Relaxed crystal structures

Tl2ZrSeS2 (P21/m), relaxed in HSE06+D3:
{"group": "P2_1/m", "cell": {"a": 7.823, "b": 3.739, "c": 10.391, "beta": 97.81}, "sites": [["Tl", "2e", 0.0684, 0.25, 0.1511], ["Tl", "2e", 0.7393, 0.25, 0.5039], ["Zr", "2e", 0.4181, 0.25, 0.8396], ["Se", "2e", 0.1241, 0.25, 0.688], ["S", "2e", 0.4492, 0.25, 0.2791], ["S", "2e", 0.6888, 0.25, 0.0175]]}

Cu3TaSe2S2 (Cmm2), relaxed in HSE06+D3:
{"group": "Cmm2", "cell": {"a": 7.667, "b": 7.886, "c": 5.49}, "sites": [["Cu", "2a", 0, 0, 0], ["Cu", "4c", 0.25, 0.25, 0.4854], ["Ta", "2a", 0, 0, 0.4972], ["Se", "4d", 0.2609, 0, 0.749], ["S", "4e", 0, 0.2365, 0.2519]]}

Tl3TaSe2S2 (Fmm2), relaxed in HSE06+D3:
{"group": "Fmm2", "cell": {"a": 10.463, "b": 11.206, "c": 7.713}, "sites": [["Tl", "4a", 0, 0, 0], ["Tl", "8b", 0.25, 0.25, 0.0554], ["Ta", "4a", 0, 0, 0.5072], ["Se", "8c", 0, 0.1788, 0.3346], ["S", "8d", 0.1732, 0, 0.6805]]}

Tl3TaSe2S2 (Fmm2), relaxed in r2SCAN:
{"group": "Fmm2", "cell": {"a": 10.738, "b": 11.479, "c": 7.905}, "sites": [["Tl", "4a", 0, 0, 0], ["Tl", "8b", 0.25, 0.25, 0.0592], ["Ta", "4a", 0, 0, 0.5101], ["Se", "8c", 0, 0.1748, 0.3397], ["S", "8d", 0.1697, 0, 0.68]]}

CuAlSeS (I212121), relaxed in HSE06+D3:
{"group": "I2_12_12_1", "cell": {"a": 5.419, "b": 5.392, "c": 10.624}, "sites": [["Cu", "4c", 0, 0.25, 0.1388], ["Al", "4c", 0, 0.25, 0.6294], ["Se", "4b", 0.25, 0.4991, 0], ["S", "4a", 0.2643, 0, 0.25]]}

Na4SeS (P4/mmm), relaxed in HSE06+D3:
{"group": "P4/mmm", "cell": {"a": 4.587, "c": 6.499}, "sites": [["Na", "4i", 0, 0.5, 0.2576], ["Se", "1a", 0, 0, 0], ["S", "1d", 0.5, 0.5, 0.5]]}

Cu3NbSe2S2 (Cmm2), relaxed in HSE06+D3:
{"group": "Cmm2", "cell": {"a": 7.652, "b": 7.868, "c": 5.48}, "sites": [["Cu", "2a", 0, 0, 0], ["Cu", "4c", 0.25, 0.25, 0.4844], ["Nb", "2a", 0, 0, 0.4964], ["Se", "4d", 0.261, 0, 0.7487], ["S", "4e", 0, 0.237, 0.2509]]}

Zn5SeS4 (I-4m2), relaxed in HSE06+D3:
{"group": "I-4m2", "cell": {"a": 3.828, "c": 27.038}, "sites": [["Zn", "2a", 0, 0, 0], ["Zn", "4e", 0, 0, 0.1957], ["Zn", "4e", 0, 0, 0.4022], ["Se", "2c", 0, 0.5, 0.25], ["S", "4f", 0, 0.5, 0.0489], ["S", "4f", 0, 0.5, 0.6468]]}

Zn2SeS (P-4m2), relaxed in HSE06+D3:
{"group": "P-4m2", "cell": {"a": 3.881, "c": 5.486}, "sites": [["Zn", "2g", 0, 0.5, 0.2629], ["Se", "1a", 0, 0, 0], ["S", "1c", 0.5, 0.5, 0.5]]}

CdGa2Se2S2 (C2), relaxed in HSE06+D3:
{"group": "C2", "cell": {"a": 7.839, "b": 10.363, "c": 5.544, "beta": 133.71}, "sites": [["Cd", "2a", 0, 0, 0], ["Ga", "2a", 0, 0.4975, 0], ["Ga", "2b", 0, 0.7411, 0.5], ["Se", "4c", 0.2188, 0.3541, 0.4686], ["S", "4c", 0.227, 0.6318, 0.9942]]}

AgGaSeS (Cc), relaxed in HSE06+D3:
{"group": "Cc", "cell": {"a": 8.222, "b": 8.247, "c": 6.636, "beta": 127.51}, "sites": [["Ag", "4a", 0, 0.1456, 0], ["Ga", "4a", 0.0133, 0.3784, 0.5022], ["Se", "4a", 0.1479, 0.1347, 0.7447], ["S", "4a", 0.1204, 0.3997, 0.258]]}
